Relaxed structures: Fm-3m LiH(100) on Fd-3m Si(110)

8 cells of LiH(100) on 3 of Si(110), with [011] along [001]; the film is strained by +2.1% and −3.8% in the plane and +0.3% along its normal. The learned potential PET-MAD placed the film on the substrate, for up to three pairs of terminations. DFT then relaxed up to 6 Å on each side of the interface, with the rest of the substrate held and the rest of the film rigid, and the same atoms of each slab alone.

The interface (78 H, 72 Li and 72 Si atoms), relaxed in r2SCAN+rVV10:
222
Lattice="0 5.431 0 -11.5209 0 0 0 0 56" pbc="T T F"
H -11.513 2.223 7.48
H -7.673 2.223 7.48
H -3.832 2.223 7.48
H -9.589 4.58 7.479
H -5.749 4.58 7.479
H -1.909 4.58 7.479
Si -9.593 0.02 8.695
Si -5.753 0.02 8.695
Si -1.913 0.02 8.695
Si -11.513 1.355 8.696
Si -7.672 1.355 8.696
Si -3.832 1.355 8.696
Si -11.515 2.723 10.596
Si -7.675 2.723 10.596
Si -3.834 2.723 10.596
Si -9.594 4.077 10.594
Si -5.754 4.077 10.594
Si -1.914 4.077 10.594
Si -9.599 0.004 12.509
Si -5.758 0.004 12.509
Si -1.918 0.004 12.509
Si -11.517 1.359 12.508
Si -7.677 1.359 12.508
Si -3.836 1.359 12.508
Si -7.681 2.716 14.423
Si -3.84 2.716 14.423
Si 0 2.716 14.423
Si -9.601 4.073 14.423
Si -5.76 4.073 14.423
Si -1.92 4.073 14.423
Si -9.601 0 16.343
Si -5.76 0 16.343
Si -1.92 0 16.343
Si -7.681 1.358 16.343
Si -3.84 1.358 16.343
Si 0 1.358 16.343
Si -7.681 2.716 18.263
Si -3.84 2.716 18.263
Si 0 2.716 18.263
Si -9.601 4.073 18.263
Si -5.76 4.073 18.263
Si -1.92 4.073 18.263
Si -9.601 0 20.183
Si -5.76 0 20.183
Si -1.92 0 20.183
Si -7.681 1.358 20.183
Si -3.84 1.358 20.183
Si 0 1.358 20.183
Si -7.681 2.716 22.103
Si -3.84 2.716 22.103
Si 0 2.716 22.103
Si -9.601 4.073 22.103
Si -5.76 4.073 22.103
Si -1.92 4.073 22.103
Si -9.601 0 24.023
Si -5.76 0 24.023
Si -1.92 0 24.023
Si -7.681 1.358 24.023
Si -3.84 1.358 24.023
Si 0 1.358 24.023
Si -9.608 4.077 25.945
Si -5.758 4.079 25.946
Si -7.683 2.726 25.955
Si -3.836 2.706 25.953
Si -0.01 2.706 25.954
Si -1.923 4.074 25.954
Si -9.626 0.011 27.886
Si -5.745 0.002 27.889
Si -7.683 1.36 27.872
Si -3.828 1.354 27.876
Si -0.024 1.353 27.876
Si -1.927 5.382 27.917
Si -7.675 2.894 29.741
Si -9.725 4.012 29.727
Si -1.926 3.874 29.758
Si -5.648 4.055 29.772
Si -11.513 2.492 29.938
Si -3.868 2.505 29.923
H -7.686 1.955 30.961
H -1.927 4.76 31.034
Li -5.806 1.234 31.627
Li -9.523 1.172 31.718
Li -3.576 3.98 32.361
Li -0.388 3.953 32.441
H -7.776 5.325 32.433
H -4.706 0.039 32.644
Li -3.519 1.513 32.595
Li -0.386 1.483 32.563
Li -9.311 4.189 32.615
Li -6.168 4.238 32.595
H -10.742 5.43 32.639
H -10.45 2.686 32.722
H -4.997 2.718 32.707
H -1.955 2.669 32.673
Li -7.738 0.107 34.504
Li -10.623 0.07 34.596
Li -4.84 0.082 34.589
H -3.391 1.389 34.596
H -0.548 1.378 34.594
Li -10.521 2.725 34.621
Li -4.945 2.744 34.605
Li -1.972 2.772 34.571
H -9.148 4.111 34.572
H -6.326 4.122 34.558
H -3.381 4.139 34.574
H -0.563 4.132 34.566
H -9.138 1.407 34.739
H -6.33 1.414 34.735
Li -1.974 0.042 34.805
Li -7.732 2.735 34.797
H -10.628 0.054 36.638
H -4.844 0.059 36.636
Li -9.173 1.4 36.65
Li -6.294 1.403 36.646
Li -3.429 1.438 36.648
Li -0.521 1.434 36.65
H -10.618 2.782 36.641
H -4.854 2.786 36.639
H -1.974 2.777 36.634
Li -3.434 4.122 36.64
Li -0.516 4.12 36.645
H -7.735 0.05 36.664
H -1.974 0.063 36.651
H -7.735 2.796 36.669
Li -9.172 4.154 36.652
Li -6.298 4.157 36.651
Li -10.617 0.075 38.65
Li -7.737 0.075 38.65
Li -4.857 0.075 38.65
Li -1.976 0.075 38.65
H -9.177 1.433 38.65
H -6.297 1.433 38.65
H -3.416 1.433 38.65
H -0.536 1.433 38.65
Li -10.617 2.791 38.65
Li -7.737 2.791 38.65
Li -4.857 2.791 38.65
Li -1.976 2.791 38.65
H -9.177 4.149 38.65
H -6.297 4.149 38.65
H -3.416 4.149 38.65
H -0.536 4.149 38.65
H -10.617 0.075 40.652
H -7.737 0.075 40.652
H -4.857 0.075 40.652
H -1.976 0.075 40.652
Li -9.177 1.433 40.652
Li -6.297 1.433 40.652
Li -3.416 1.433 40.652
Li -0.536 1.433 40.652
H -10.617 2.791 40.652
H -7.737 2.791 40.652
H -4.857 2.791 40.652
H -1.976 2.791 40.652
Li -9.177 4.149 40.652
Li -6.297 4.149 40.652
Li -3.416 4.149 40.652
Li -0.536 4.149 40.652
Li -10.617 0.075 42.654
Li -7.737 0.075 42.654
Li -4.857 0.075 42.654
Li -1.976 0.075 42.654
H -9.177 1.433 42.654
H -6.297 1.433 42.654
H -3.416 1.433 42.654
H -0.536 1.433 42.654
Li -10.617 2.791 42.654
Li -7.737 2.791 42.654
Li -4.857 2.791 42.654
Li -1.976 2.791 42.654
H -9.177 4.149 42.654
H -6.297 4.149 42.654
H -3.416 4.149 42.654
H -0.536 4.149 42.654
H -10.617 0.075 44.656
H -7.737 0.075 44.656
H -4.857 0.075 44.656
H -1.976 0.075 44.656
Li -9.177 1.433 44.656
Li -6.297 1.433 44.656
Li -3.416 1.433 44.656
Li -0.536 1.433 44.656
H -10.617 2.791 44.656
H -7.737 2.791 44.656
H -4.857 2.791 44.656
H -1.976 2.791 44.656
Li -9.177 4.149 44.656
Li -6.297 4.149 44.656
Li -3.416 4.149 44.656
Li -0.536 4.149 44.656
Li -10.619 0.075 46.64
Li -7.739 0.075 46.64
Li -4.859 0.075 46.64
Li -1.978 0.075 46.64
H -9.176 1.434 46.637
H -6.295 1.434 46.637
H -3.415 1.434 46.637
H -0.535 1.434 46.637
Li -10.619 2.791 46.64
Li -7.739 2.791 46.64
Li -4.859 2.791 46.64
Li -1.978 2.791 46.64
H -9.176 4.149 46.637
H -6.295 4.149 46.637
H -3.415 4.149 46.637
H -0.535 4.149 46.637
H -10.616 0.076 48.626
H -7.736 0.076 48.626
H -4.856 0.076 48.626
H -1.976 0.076 48.626
Li -9.177 1.431 48.564
Li -6.297 1.431 48.564
Li -3.417 1.431 48.564
Li -0.537 1.431 48.564
H -10.616 2.791 48.626
H -7.736 2.791 48.626
H -4.856 2.791 48.626
H -1.976 2.791 48.626
Li -9.177 4.147 48.564
Li -6.297 4.147 48.564
Li -3.417 4.147 48.564
Li -0.537 4.147 48.564

The strained slab of Fm-3m LiH(100) alone (72 H and 72 Li atoms), relaxed in r2SCAN+rVV10:
144
Lattice="0 5.431 0 -11.5209 0 0 0 0 30.24" pbc="T T F"
H -10.628 0.15 7.134
H -7.748 0.15 7.134
H -4.867 0.15 7.134
H -1.987 0.15 7.134
H -10.628 2.866 7.134
H -7.748 2.866 7.134
H -4.867 2.866 7.134
H -1.987 2.866 7.134
Li -9.187 1.508 7.182
Li -6.307 1.508 7.182
Li -3.427 1.508 7.182
Li -0.547 1.508 7.182
Li -9.187 4.223 7.182
Li -6.307 4.223 7.182
Li -3.427 4.223 7.182
Li -0.547 4.223 7.182
Li -10.628 0.151 9.126
Li -7.748 0.151 9.126
Li -4.868 0.151 9.126
Li -1.988 0.151 9.126
H -9.187 1.508 9.13
H -6.307 1.508 9.13
H -3.427 1.508 9.13
H -0.547 1.508 9.13
Li -10.628 2.866 9.126
Li -7.748 2.866 9.126
Li -4.868 2.866 9.126
Li -1.988 2.866 9.126
H -9.187 4.224 9.13
H -6.307 4.224 9.13
H -3.427 4.224 9.13
H -0.547 4.224 9.13
H -10.627 0.151 11.118
H -7.747 0.151 11.118
H -4.867 0.151 11.118
H -1.986 0.151 11.118
Li -9.188 1.508 11.116
Li -6.308 1.508 11.116
Li -3.427 1.508 11.116
Li -0.547 1.508 11.116
H -10.627 2.866 11.118
H -7.747 2.866 11.118
H -4.867 2.866 11.118
H -1.986 2.866 11.118
Li -9.188 4.224 11.116
Li -6.308 4.224 11.116
Li -3.427 4.224 11.116
Li -0.547 4.224 11.116
Li -10.627 0.151 13.1
Li -7.747 0.151 13.1
Li -4.866 0.151 13.1
Li -1.986 0.151 13.1
H -9.187 1.509 13.1
H -6.306 1.509 13.1
H -3.426 1.509 13.1
H -0.546 1.509 13.1
Li -10.627 2.866 13.1
Li -7.747 2.866 13.1
Li -4.866 2.866 13.1
Li -1.986 2.866 13.1
H -9.187 4.224 13.1
H -6.306 4.224 13.1
H -3.426 4.224 13.1
H -0.546 4.224 13.1
H -10.627 0.151 15.102
H -7.747 0.151 15.102
H -4.866 0.151 15.102
H -1.986 0.151 15.102
Li -9.187 1.509 15.102
Li -6.306 1.509 15.102
Li -3.426 1.509 15.102
Li -0.546 1.509 15.102
H -10.627 2.866 15.102
H -7.747 2.866 15.102
H -4.866 2.866 15.102
H -1.986 2.866 15.102
Li -9.187 4.224 15.102
Li -6.306 4.224 15.102
Li -3.426 4.224 15.102
Li -0.546 4.224 15.102
Li -10.627 0.151 17.104
Li -7.747 0.151 17.104
Li -4.866 0.151 17.104
Li -1.986 0.151 17.104
H -9.187 1.509 17.104
H -6.306 1.509 17.104
H -3.426 1.509 17.104
H -0.546 1.509 17.104
Li -10.627 2.866 17.104
Li -7.747 2.866 17.104
Li -4.866 2.866 17.104
Li -1.986 2.866 17.104
H -9.187 4.224 17.104
H -6.306 4.224 17.104
H -3.426 4.224 17.104
H -0.546 4.224 17.104
H -10.627 0.151 19.106
H -7.747 0.151 19.106
H -4.866 0.151 19.106
H -1.986 0.151 19.106
Li -9.187 1.509 19.106
Li -6.306 1.509 19.106
Li -3.426 1.509 19.106
Li -0.546 1.509 19.106
H -10.627 2.866 19.106
H -7.747 2.866 19.106
H -4.866 2.866 19.106
H -1.986 2.866 19.106
Li -9.187 4.224 19.106
Li -6.306 4.224 19.106
Li -3.426 4.224 19.106
Li -0.546 4.224 19.106
Li -10.629 0.151 21.091
Li -7.748 0.151 21.091
Li -4.868 0.151 21.091
Li -1.988 0.151 21.091
H -9.185 1.509 21.088
H -6.305 1.509 21.088
H -3.425 1.509 21.088
H -0.545 1.509 21.088
Li -10.629 2.866 21.091
Li -7.748 2.866 21.091
Li -4.868 2.866 21.091
Li -1.988 2.866 21.091
H -9.185 4.225 21.088
H -6.305 4.225 21.088
H -3.425 4.225 21.088
H -0.545 4.225 21.088
Li -9.187 1.507 23.014
Li -6.307 1.507 23.014
Li -3.427 1.507 23.014
Li -0.546 1.507 23.014
Li -9.187 4.222 23.014
Li -6.307 4.222 23.014
Li -3.427 4.222 23.014
Li -0.546 4.222 23.014
H -10.626 0.151 23.076
H -7.746 0.151 23.076
H -4.866 0.151 23.076
H -1.986 0.151 23.076
H -10.626 2.867 23.076
H -7.746 2.867 23.076
H -4.866 2.867 23.076
H -1.986 2.867 23.076
